Relaxed structures from a DFT study of these cases:
- a 2-atom Co cluster on bare Ge(100), with buckled dimers (p(2×2))
- a single Co adatom on bare Ge(100), with buckled dimers (p(2×2))
- a 3-atom Co cluster on bare Ge(100), with buckled dimers (p(2×2))

They can include metastable forms and reference structures, such as a clean host or a free molecule. Learned potentials proposed many of the starting structures, and made any amorphous part.

A slab (CoGe56H16), relaxed in r2SCAN+rVV10 with the first 32 atoms held:
73
Lattice="11.3135 0 0 0 11.3135 0 0 0 28.2" pbc="T T F"
H 3.683 0.842 2.007
H 9.322 0.855 2
H 4.815 1.974 2.007
H 10.459 1.992 2
H 0.855 3.665 2
H 6.499 3.683 2.007
H 1.992 4.802 2
H 7.63 4.815 2.007
H 3.665 6.512 2
H 9.34 6.499 2.007
H 4.802 7.648 2
H 10.472 7.63 2.007
H 0.842 9.34 2.007
H 6.512 9.322 2
H 1.974 10.472 2.007
H 7.648 10.459 2
Ge 2.828 0 2.938
Ge 8.485 0 2.938
Ge 0 2.828 2.938
Ge 5.657 2.828 2.938
Ge 2.828 5.657 2.938
Ge 8.485 5.657 2.938
Ge 0 8.485 2.938
Ge 5.657 8.485 2.938
Ge 1.414 1.414 4.352
Ge 7.071 1.414 4.352
Ge 4.243 4.242 4.352
Ge 9.899 4.242 4.352
Ge 1.414 7.071 4.352
Ge 7.071 7.071 4.352
Ge 4.243 9.899 4.352
Ge 9.899 9.899 4.352
Ge 0.033 5.628 5.75
Ge 2.871 8.434 5.744
Ge 11.277 0.036 5.762
Ge 8.528 2.773 5.772
Ge 2.783 2.868 5.762
Ge 5.644 5.671 5.76
Ge 8.437 8.54 5.758
Ge 5.685 11.299 5.768
Ge 9.876 7.066 7.043
Ge 1.453 9.911 7.037
Ge 4.228 1.429 7.072
Ge 7.091 4.229 7.075
Ge 9.895 1.382 7.321
Ge 1.379 4.239 7.287
Ge 4.253 7.061 7.265
Ge 7.093 9.945 7.299
Ge 5.629 2.858 8.445
Ge 8.528 5.621 8.447
Ge 0.025 8.475 8.355
Ge 2.828 0.008 8.455
Ge 2.833 5.645 8.732
Ge 5.63 8.527 8.692
Ge 11.27 2.85 8.769
Ge 8.52 11.278 8.858
Ge 7.125 7.012 9.95
Ge 1.552 1.409 10.006
Ge 7.074 1.607 10.002
Ge 4.179 4.059 10.061
Ge 9.787 4.33 10.112
Ge 4.081 9.894 10.068
Ge 1.552 6.961 10.424
Co 11.246 8.564 10.488
Ge 4.95 0.732 10.816
Ge 6.359 4.864 10.855
Ge 0.537 10.677 10.942
Ge 9.158 7.917 11.008
Ge 9.395 10.382 11.157
Ge 8.082 3.243 11.63
Ge 10.856 6.086 11.633
Ge 3.217 2.356 11.666
Ge 2.348 8.962 11.702

A slab (CoGe56H16), relaxed in PBEsol with the first 32 atoms held:
73
Lattice="11.3135 0 0 0 11.3135 0 0 0 28.2" pbc="T T F"
H 3.683 0.842 2.007
H 9.322 0.855 2
H 4.815 1.974 2.007
H 10.459 1.992 2
H 0.855 3.665 2
H 6.499 3.683 2.007
H 1.992 4.802 2
H 7.63 4.815 2.007
H 3.665 6.512 2
H 9.34 6.499 2.007
H 4.802 7.648 2
H 10.472 7.63 2.007
H 0.842 9.34 2.007
H 6.512 9.322 2
H 1.974 10.472 2.007
H 7.648 10.459 2
Ge 2.828 0 2.938
Ge 8.485 0 2.938
Ge 0 2.828 2.938
Ge 5.657 2.828 2.938
Ge 2.828 5.657 2.938
Ge 8.485 5.657 2.938
Ge 0 8.485 2.938
Ge 5.657 8.485 2.938
Ge 1.414 1.414 4.352
Ge 7.071 1.414 4.352
Ge 4.243 4.242 4.352
Ge 9.899 4.242 4.352
Ge 1.414 7.071 4.352
Ge 7.071 7.071 4.352
Ge 4.243 9.899 4.352
Ge 9.899 9.899 4.352
Ge 11.276 0.038 5.766
Ge 8.53 2.772 5.777
Ge 2.782 2.869 5.769
Ge 0.033 5.629 5.754
Ge 5.646 5.67 5.764
Ge 2.871 8.431 5.75
Ge 8.435 8.542 5.764
Ge 5.684 11.3 5.772
Ge 1.458 9.917 7.05
Ge 4.232 1.434 7.088
Ge 7.099 4.235 7.089
Ge 9.883 7.074 7.056
Ge 9.893 1.381 7.329
Ge 1.371 4.234 7.295
Ge 4.256 7.057 7.271
Ge 7.09 9.948 7.307
Ge 0.032 8.482 8.386
Ge 2.837 0.009 8.48
Ge 5.636 2.864 8.473
Ge 8.535 5.63 8.469
Ge 2.827 5.646 8.733
Ge 5.618 8.535 8.701
Ge 11.258 2.856 8.785
Ge 8.533 11.262 8.867
Ge 1.559 1.426 10.018
Ge 7.1 1.605 10.022
Ge 7.099 7.002 9.963
Ge 4.149 4.045 10.083
Ge 9.782 4.335 10.147
Ge 4.065 9.876 10.105
Ge 1.568 6.964 10.442
Co 11.243 8.559 10.528
Ge 4.945 0.74 10.796
Ge 6.354 4.83 10.845
Ge 0.539 10.678 10.932
Ge 9.145 7.91 11.011
Ge 9.389 10.384 11.166
Ge 3.214 2.344 11.701
Ge 8.087 3.238 11.671
Ge 10.865 6.106 11.655
Ge 2.325 8.957 11.754

A slab (CoGe56H16), relaxed in rev-vdW-DF2 with the first 32 atoms held:
73
Lattice="11.3135 0 0 0 11.3135 0 0 0 28.2" pbc="T T F"
H 3.683 0.842 2.007
H 9.322 0.855 2
H 4.815 1.974 2.007
H 10.459 1.992 2
H 0.855 3.665 2
H 6.499 3.683 2.007
H 1.992 4.802 2
H 7.63 4.815 2.007
H 3.665 6.512 2
H 9.34 6.499 2.007
H 4.802 7.648 2
H 10.472 7.63 2.007
H 0.842 9.34 2.007
H 6.512 9.322 2
H 1.974 10.472 2.007
H 7.648 10.459 2
Ge 2.828 0 2.938
Ge 8.485 0 2.938
Ge 0 2.828 2.938
Ge 5.657 2.828 2.938
Ge 2.828 5.657 2.938
Ge 8.485 5.657 2.938
Ge 0 8.485 2.938
Ge 5.657 8.485 2.938
Ge 1.414 1.414 4.352
Ge 7.071 1.414 4.352
Ge 4.243 4.242 4.352
Ge 9.899 4.242 4.352
Ge 1.414 7.071 4.352
Ge 7.071 7.071 4.352
Ge 4.243 9.899 4.352
Ge 9.899 9.899 4.352
Ge 11.28 0.034 5.798
Ge 8.528 2.77 5.81
Ge 2.783 2.867 5.8
Ge 0.031 5.631 5.784
Ge 5.647 5.671 5.792
Ge 2.868 8.435 5.782
Ge 8.438 8.539 5.797
Ge 5.687 11.299 5.801
Ge 4.224 1.419 7.146
Ge 7.096 4.235 7.147
Ge 9.877 7.066 7.127
Ge 1.445 9.905 7.124
Ge 1.371 4.239 7.346
Ge 4.258 7.064 7.321
Ge 9.896 1.376 7.388
Ge 7.102 9.954 7.364
Ge 5.618 2.868 8.545
Ge 0.002 8.487 8.505
Ge 8.535 5.616 8.568
Ge 2.832 11.31 8.576
Ge 2.815 5.667 8.809
Ge 5.627 8.537 8.778
Ge 11.261 2.857 8.864
Ge 8.558 11.245 8.967
Ge 1.558 1.431 10.133
Ge 7.104 1.616 10.109
Ge 7.11 7.015 10.08
Ge 4.142 4.065 10.183
Ge 4.079 9.866 10.226
Ge 9.799 4.329 10.27
Ge 1.57 6.956 10.589
Co 11.249 8.572 10.666
Ge 4.952 0.746 10.952
Ge 6.354 4.845 11.006
Ge 0.535 10.693 11.124
Ge 9.155 7.912 11.202
Ge 9.35 10.428 11.378
Ge 8.107 3.205 11.831
Ge 3.191 2.383 11.86
Ge 10.887 6.063 11.863
Ge 2.364 8.945 11.941

A slab (Co2Ge56H16, net moment 1 μB), relaxed in r2SCAN+rVV10 with the first 32 atoms held:
74
Lattice="11.3135 0 0 0 11.3135 0 0 0 28.2" pbc="T T F"
H 3.683 0.842 2.007
H 9.322 0.855 2
H 4.815 1.974 2.007
H 10.459 1.992 2
H 0.855 3.665 2
H 6.499 3.683 2.007
H 1.992 4.802 2
H 7.63 4.815 2.007
H 3.665 6.512 2
H 9.34 6.499 2.007
H 4.802 7.648 2
H 10.472 7.63 2.007
H 0.842 9.34 2.007
H 6.512 9.322 2
H 1.974 10.472 2.007
H 7.648 10.459 2
Ge 2.828 0 2.938
Ge 8.485 0 2.938
Ge 0 2.828 2.938
Ge 5.657 2.828 2.938
Ge 2.828 5.657 2.938
Ge 8.485 5.657 2.938
Ge 0 8.485 2.938
Ge 5.657 8.485 2.938
Ge 1.414 1.414 4.352
Ge 7.071 1.414 4.352
Ge 4.243 4.242 4.352
Ge 9.899 4.242 4.352
Ge 1.414 7.071 4.352
Ge 7.071 7.071 4.352
Ge 4.243 9.899 4.352
Ge 9.899 9.899 4.352
Ge 11.298 0.019 5.749
Ge 2.826 8.473 5.726
Ge 8.473 2.806 5.79
Ge 2.782 2.888 5.76
Ge 0.036 5.638 5.765
Ge 5.658 5.652 5.793
Ge 8.45 8.518 5.763
Ge 5.692 11.293 5.765
Ge 4.175 1.381 7.041
Ge 9.904 7.087 7.069
Ge 1.36 9.848 7.078
Ge 9.925 1.419 7.229
Ge 7.049 4.198 7.205
Ge 4.217 7.095 7.181
Ge 1.46 4.299 7.301
Ge 7.093 9.922 7.278
Ge 2.808 11.234 8.412
Ge 8.762 5.485 8.475
Ge 0.011 8.418 8.505
Ge 5.593 8.517 8.64
Ge 8.536 0.038 8.723
Ge 0.026 2.837 8.684
Ge 2.857 5.781 8.752
Ge 5.233 2.483 8.92
Co 6.838 4.105 9.517
Ge 6.785 6.622 9.625
Ge 1.595 1.431 9.974
Ge 4.144 9.96 10.033
Ge 7.372 1.748 10.107
Ge 1.356 7.181 10.122
Ge 9.993 9.846 10.064
Ge 4.606 4.669 10.166
Ge 10.146 4.218 10.359
Co 8.516 5.767 10.79
Ge 5.306 0.691 10.93
Ge 0.888 10.586 10.867
Ge 3.598 2.5 11.034
Ge 9.312 7.753 11.236
Ge 2.517 8.888 11.65
Ge 8.157 3.422 11.82
Ge 11.16 6.065 11.849
Ge 6.389 5.276 11.903

A slab (Co2Ge56H16), relaxed in PBEsol with the first 32 atoms held:
74
Lattice="11.3135 0 0 0 11.3135 0 0 0 28.2" pbc="T T F"
H 3.683 0.842 2.007
H 9.322 0.855 2
H 4.815 1.974 2.007
H 10.459 1.992 2
H 0.855 3.665 2
H 6.499 3.683 2.007
H 1.992 4.802 2
H 7.63 4.815 2.007
H 3.665 6.512 2
H 9.34 6.499 2.007
H 4.802 7.648 2
H 10.472 7.63 2.007
H 0.842 9.34 2.007
H 6.512 9.322 2
H 1.974 10.472 2.007
H 7.648 10.459 2
Ge 2.828 0 2.938
Ge 8.485 0 2.938
Ge 0 2.828 2.938
Ge 5.657 2.828 2.938
Ge 2.828 5.657 2.938
Ge 8.485 5.657 2.938
Ge 0 8.485 2.938
Ge 5.657 8.485 2.938
Ge 1.414 1.414 4.352
Ge 7.071 1.414 4.352
Ge 4.243 4.242 4.352
Ge 9.899 4.242 4.352
Ge 1.414 7.071 4.352
Ge 7.071 7.071 4.352
Ge 4.243 9.899 4.352
Ge 9.899 9.899 4.352
Ge 2.824 8.476 5.733
Ge 11.301 0.017 5.756
Ge 8.464 2.818 5.798
Ge 2.775 2.892 5.759
Ge 0.04 5.638 5.763
Ge 5.663 5.647 5.805
Ge 8.451 8.516 5.772
Ge 5.699 11.281 5.762
Ge 4.172 1.371 7.023
Ge 9.916 7.087 7.08
Ge 1.363 9.848 7.102
Ge 9.914 1.419 7.229
Ge 7.04 4.198 7.246
Ge 4.21 7.087 7.191
Ge 1.462 4.309 7.309
Ge 7.089 9.917 7.298
Ge 2.806 11.253 8.445
Ge 8.804 5.45 8.482
Ge 0.008 8.42 8.526
Ge 8.533 0.045 8.734
Ge -0.001 2.861 8.68
Ge 5.577 8.513 8.659
Ge 2.838 5.794 8.775
Ge 5.274 2.48 8.868
Co 6.819 4.075 9.577
Ge 6.839 6.618 9.582
Ge 1.582 1.472 9.995
Ge 7.409 1.779 10.138
Ge 4.121 9.948 10.079
Ge 9.996 9.861 10.076
Ge 4.604 4.671 10.163
Ge 1.333 7.177 10.172
Ge 10.129 4.163 10.434
Co 8.558 5.781 10.786
Ge 5.329 0.689 10.885
Ge 0.907 10.596 10.864
Ge 3.639 2.498 10.95
Ge 9.335 7.761 11.287
Ge 2.494 8.889 11.711
Ge 8.124 3.468 11.899
Ge 6.408 5.346 11.885
Ge 11.131 6.039 11.888

A slab (Co2Ge56H16), relaxed in rev-vdW-DF2 with the first 32 atoms held:
74
Lattice="11.3135 0 0 0 11.3135 0 0 0 28.2" pbc="T T F"
H 3.683 0.842 2.007
H 9.322 0.855 2
H 4.815 1.974 2.007
H 10.459 1.992 2
H 0.855 3.665 2
H 6.499 3.683 2.007
H 1.992 4.802 2
H 7.63 4.815 2.007
H 3.665 6.512 2
H 9.34 6.499 2.007
H 4.802 7.648 2
H 10.472 7.63 2.007
H 0.842 9.34 2.007
H 6.512 9.322 2
H 1.974 10.472 2.007
H 7.648 10.459 2
Ge 2.828 0 2.938
Ge 8.485 0 2.938
Ge 0 2.828 2.938
Ge 5.657 2.828 2.938
Ge 2.828 5.657 2.938
Ge 8.485 5.657 2.938
Ge 0 8.485 2.938
Ge 5.657 8.485 2.938
Ge 1.414 1.414 4.352
Ge 7.071 1.414 4.352
Ge 4.243 4.242 4.352
Ge 9.899 4.242 4.352
Ge 1.414 7.071 4.352
Ge 7.071 7.071 4.352
Ge 4.243 9.899 4.352
Ge 9.899 9.899 4.352
Ge 11.303 0.018 5.785
Ge 8.472 2.812 5.838
Ge 2.768 2.9 5.794
Ge 0.019 5.651 5.807
Ge 5.648 5.668 5.83
Ge 2.82 8.481 5.766
Ge 8.441 8.515 5.814
Ge 5.701 11.285 5.791
Ge 4.17 1.372 7.074
Ge 9.854 7.045 7.186
Ge 1.331 9.821 7.159
Ge 9.925 1.414 7.3
Ge 7.01 4.194 7.293
Ge 4.216 7.109 7.259
Ge 1.443 4.309 7.368
Ge 7.102 9.946 7.355
Ge 2.811 11.221 8.499
Ge 8.925 5.357 8.738
Ge 11.266 8.435 8.654
Ge 5.61 8.529 8.748
Ge 0.009 2.854 8.793
Ge 2.816 5.814 8.839
Ge 8.608 11.301 8.837
Ge 5.252 2.454 8.996
Co 6.872 4.162 9.578
Ge 6.933 6.697 9.77
Ge 1.565 1.393 10.085
Ge 7.454 1.79 10.152
Ge 4.59 4.672 10.217
Ge 4.135 9.957 10.177
Ge 1.331 7.194 10.279
Ge 9.826 9.672 10.315
Ge 10.238 4.096 10.727
Co 8.549 5.685 11.007
Ge 0.772 10.529 10.995
Ge 5.383 0.686 11.054
Ge 3.613 2.488 11.11
Ge 2.505 8.901 11.845
Ge 8.068 3.4 12.047
Ge 6.337 5.303 12.017
Ge 11.034 6.136 11.979
Ge 8.977 7.76 11.984

A slab (Co3Ge56H16, net moment 3 μB), relaxed in r2SCAN+rVV10 with the first 32 atoms held:
75
Lattice="11.3135 0 0 0 11.3135 0 0 0 28.2" pbc="T T F"
H 3.683 0.842 2.007
H 9.322 0.855 2
H 4.815 1.974 2.007
H 10.459 1.992 2
H 0.855 3.665 2
H 6.499 3.683 2.007
H 1.992 4.802 2
H 7.63 4.815 2.007
H 3.665 6.512 2
H 9.34 6.499 2.007
H 4.802 7.648 2
H 10.472 7.63 2.007
H 0.842 9.34 2.007
H 6.512 9.322 2
H 1.974 10.472 2.007
H 7.648 10.459 2
Ge 2.828 0 2.938
Ge 8.485 0 2.938
Ge 0 2.828 2.938
Ge 5.657 2.828 2.938
Ge 2.828 5.657 2.938
Ge 8.485 5.657 2.938
Ge 0 8.485 2.938
Ge 5.657 8.485 2.938
Ge 1.414 1.414 4.352
Ge 7.071 1.414 4.352
Ge 4.243 4.242 4.352
Ge 9.899 4.242 4.352
Ge 1.414 7.071 4.352
Ge 7.071 7.071 4.352
Ge 4.243 9.899 4.352
Ge 9.899 9.899 4.352
Ge 0.017 5.638 5.728
Ge 8.463 8.505 5.742
Ge 11.299 0.019 5.757
Ge 2.825 2.822 5.761
Ge 8.48 2.823 5.782
Ge 5.648 5.667 5.758
Ge 2.827 8.496 5.766
Ge 5.673 11.303 5.791
Ge 9.918 7.077 7.055
Ge 1.458 9.985 7.142
Ge 9.862 1.371 7.232
Ge 4.273 1.458 7.178
Ge 1.415 4.246 7.185
Ge 7.028 4.227 7.164
Ge 4.23 7.072 7.193
Ge 7.087 9.877 7.245
Ge 0.047 8.477 8.402
Ge 8.546 5.649 8.463
Ge 2.768 0.118 8.631
Ge 3.115 5.435 8.643
Ge 5.649 8.442 8.649
Ge 0.046 2.697 8.656
Ge 5.581 2.94 8.692
Ge 8.511 11.246 8.725
Co 2.079 2.183 9.696
Co 1.186 4.596 9.83
Ge 1.343 7.004 9.898
Ge 6.989 1.347 10.036
Ge 9.886 4.293 10.023
Ge 6.915 6.824 10.031
Ge 9.982 9.692 10.018
Ge 4.309 10.006 10.005
Co 3.877 3.906 10.189
Ge 9.135 7.492 10.724
Ge 5.851 4.727 10.843
Ge 1.082 0.761 10.937
Ge 2.253 9.017 10.919
Ge 4.037 1.82 10.981
Ge 7.925 3.305 11.207
Ge 11 5.963 11.646
Ge 5.562 0.058 11.709
Ge 2.14 3.6 11.754
Ge 0.242 10.095 12.033

A slab (Co3Ge56H16, net moment 1 μB), relaxed in r2SCAN+rVV10 with the first 32 atoms held:
75
Lattice="11.3135 0 0 0 11.3135 0 0 0 28.2" pbc="T T F"
H 3.683 0.842 2.007
H 9.322 0.855 2
H 4.815 1.974 2.007
H 10.459 1.992 2
H 0.855 3.665 2
H 6.499 3.683 2.007
H 1.992 4.802 2
H 7.63 4.815 2.007
H 3.665 6.512 2
H 9.34 6.499 2.007
H 4.802 7.648 2
H 10.472 7.63 2.007
H 0.842 9.34 2.007
H 6.512 9.322 2
H 1.974 10.472 2.007
H 7.648 10.459 2
Ge 2.828 0 2.938
Ge 8.485 0 2.938
Ge 0 2.828 2.938
Ge 5.657 2.828 2.938
Ge 2.828 5.657 2.938
Ge 8.485 5.657 2.938
Ge 0 8.485 2.938
Ge 5.657 8.485 2.938
Ge 1.414 1.414 4.352
Ge 7.071 1.414 4.352
Ge 4.243 4.242 4.352
Ge 9.899 4.242 4.352
Ge 1.414 7.071 4.352
Ge 7.071 7.071 4.352
Ge 4.243 9.899 4.352
Ge 9.899 9.899 4.352
Ge 2.816 8.498 5.73
Ge 11.29 0.024 5.771
Ge 8.517 2.795 5.769
Ge 2.798 2.86 5.752
Ge 0.028 5.625 5.774
Ge 5.63 5.685 5.766
Ge 8.453 8.515 5.753
Ge 5.689 11.285 5.774
Ge 4.199 1.389 7.077
Ge 7.08 4.235 7.082
Ge 9.92 7.111 7.079
Ge 1.403 9.908 7.122
Ge 4.196 7.119 7.176
Ge 9.905 1.409 7.278
Ge 1.432 4.226 7.28
Ge 7.089 9.883 7.28
Ge 5.715 2.54 8.537
Ge 8.784 5.579 8.536
Ge 0.013 8.472 8.513
Ge 2.839 11.297 8.512
Ge 0.073 2.753 8.744
Ge 2.823 5.728 8.663
Ge 5.588 8.492 8.662
Ge 8.563 11.241 8.745
Co 6.995 4.316 9.374
Ge 4.691 4.76 9.928
Ge 6.565 6.622 9.919
Ge 1.44 1.204 10.127
Ge 1.239 6.994 10.086
Ge 10.109 9.873 10.128
Ge 4.322 10.075 10.086
Ge 7.132 1.328 10.165
Ge 10.002 4.18 10.184
Ge 2.161 9.156 10.823
Co 5.515 2.888 10.895
Co 8.433 5.793 10.89
Ge 3.538 2.014 11.118
Ge 9.293 7.775 11.117
Ge 8.071 3.242 11.588
Ge 0.504 10.809 11.74
Ge 5.351 0.331 11.827
Ge 10.983 5.972 11.835
Ge 6.306 5.014 12.019

A slab (Co3Ge56H16), relaxed in PBEsol with the first 32 atoms held:
75
Lattice="11.3135 0 0 0 11.3135 0 0 0 28.2" pbc="T T F"
H 3.683 0.842 2.007
H 9.322 0.855 2
H 4.815 1.974 2.007
H 10.459 1.992 2
H 0.855 3.665 2
H 6.499 3.683 2.007
H 1.992 4.802 2
H 7.63 4.815 2.007
H 3.665 6.512 2
H 9.34 6.499 2.007
H 4.802 7.648 2
H 10.472 7.63 2.007
H 0.842 9.34 2.007
H 6.512 9.322 2
H 1.974 10.472 2.007
H 7.648 10.459 2
Ge 2.828 0 2.938
Ge 8.485 0 2.938
Ge 0 2.828 2.938
Ge 5.657 2.828 2.938
Ge 2.828 5.657 2.938
Ge 8.485 5.657 2.938
Ge 0 8.485 2.938
Ge 5.657 8.485 2.938
Ge 1.414 1.414 4.352
Ge 7.071 1.414 4.352
Ge 4.243 4.242 4.352
Ge 9.899 4.242 4.352
Ge 1.414 7.071 4.352
Ge 7.071 7.071 4.352
Ge 4.243 9.899 4.352
Ge 9.899 9.899 4.352
Ge 2.818 8.495 5.74
Ge 11.287 0.027 5.781
Ge 8.506 2.806 5.767
Ge 2.801 2.861 5.761
Ge 0.022 5.63 5.779
Ge 5.627 5.687 5.777
Ge 8.453 8.51 5.762
Ge 5.685 11.29 5.779
Ge 4.216 1.405 7.101
Ge 7.071 4.231 7.095
Ge 9.899 7.086 7.106
Ge 1.401 9.904 7.137
Ge 4.196 7.116 7.202
Ge 9.889 1.425 7.278
Ge 1.432 4.237 7.281
Ge 7.077 9.879 7.281
Ge 0.018 8.446 8.534
Ge 2.858 11.287 8.534
Ge 5.814 2.479 8.563
Ge 8.851 5.462 8.561
Ge 0.07 2.761 8.738
Ge 2.818 5.722 8.689
Ge 5.589 8.497 8.688
Ge 8.559 11.238 8.734
Co 6.991 4.321 9.393
Ge 4.694 4.717 9.927
Ge 6.614 6.618 9.904
Ge 1.423 1.191 10.121
Ge 1.221 6.969 10.133
Ge 10.125 9.889 10.123
Ge 4.348 10.097 10.135
Ge 7.149 1.212 10.288
Ge 10.111 4.154 10.326
Ge 2.154 9.163 10.806
Co 5.566 2.84 10.899
Co 8.479 5.745 10.894
Ge 3.521 2.095 11.065
Ge 9.205 7.795 11.059
Ge 8.024 3.28 11.523
Ge 0.506 10.809 11.769
Ge 5.286 0.393 11.908
Ge 10.918 6.044 11.913
Ge 6.267 5.058 12.013

A slab (Co3Ge56H16, net moment 1 μB), relaxed in rev-vdW-DF2 with the first 32 atoms held:
75
Lattice="11.3135 0 0 0 11.3135 0 0 0 28.2" pbc="T T F"
H 3.683 0.842 2.007
H 9.322 0.855 2
H 4.815 1.974 2.007
H 10.459 1.992 2
H 0.855 3.665 2
H 6.499 3.683 2.007
H 1.992 4.802 2
H 7.63 4.815 2.007
H 3.665 6.512 2
H 9.34 6.499 2.007
H 4.802 7.648 2
H 10.472 7.63 2.007
H 0.842 9.34 2.007
H 6.512 9.322 2
H 1.974 10.472 2.007
H 7.648 10.459 2
Ge 2.828 0 2.938
Ge 8.485 0 2.938
Ge 0 2.828 2.938
Ge 5.657 2.828 2.938
Ge 2.828 5.657 2.938
Ge 8.485 5.657 2.938
Ge 0 8.485 2.938
Ge 5.657 8.485 2.938
Ge 1.414 1.414 4.352
Ge 7.071 1.414 4.352
Ge 4.243 4.242 4.352
Ge 9.899 4.242 4.352
Ge 1.414 7.071 4.352
Ge 7.071 7.071 4.352
Ge 4.243 9.899 4.352
Ge 9.899 9.899 4.352
Ge 11.266 0.047 5.827
Ge 8.488 2.825 5.799
Ge 2.824 2.854 5.814
Ge 0.025 5.636 5.791
Ge 5.601 5.712 5.801
Ge 2.784 8.529 5.76
Ge 8.46 8.489 5.815
Ge 5.677 11.288 5.791
Ge 4.3 1.434 7.197
Ge 7.048 4.266 7.165
Ge 9.879 7.011 7.199
Ge 4.16 7.153 7.233
Ge 1.384 9.929 7.221
Ge 9.859 1.454 7.35
Ge 1.418 4.244 7.314
Ge 7.069 9.895 7.314
Ge 2.868 0.022 8.633
Ge 11.291 8.445 8.633
Ge 2.768 5.767 8.738
Ge 5.546 8.544 8.738
Ge 8.415 0.043 8.83
Ge 6.045 2.265 8.758
Ge 11.268 2.899 8.83
Ge 9.05 5.265 8.76
Co 6.998 4.315 9.426
Ge 4.669 4.613 9.821
Ge 6.699 6.643 9.822
Ge 1.375 1.283 10.177
Ge 10.031 9.937 10.177
Ge 1.197 6.983 10.297
Ge 4.33 10.116 10.297
Ge 7.356 1.255 10.851
Ge 10.058 3.956 10.856
Co 5.591 2.856 10.996
Co 8.456 5.721 10.996
Ge 2.102 9.211 10.962
Ge 3.5 2.148 11.234
Ge 9.162 7.812 11.233
Ge 6.061 5.25 11.948
Ge 0.404 10.909 11.869
Ge 5.225 0.434 12.145
Ge 10.878 6.089 12.145
Ge 7.867 3.443 12.167
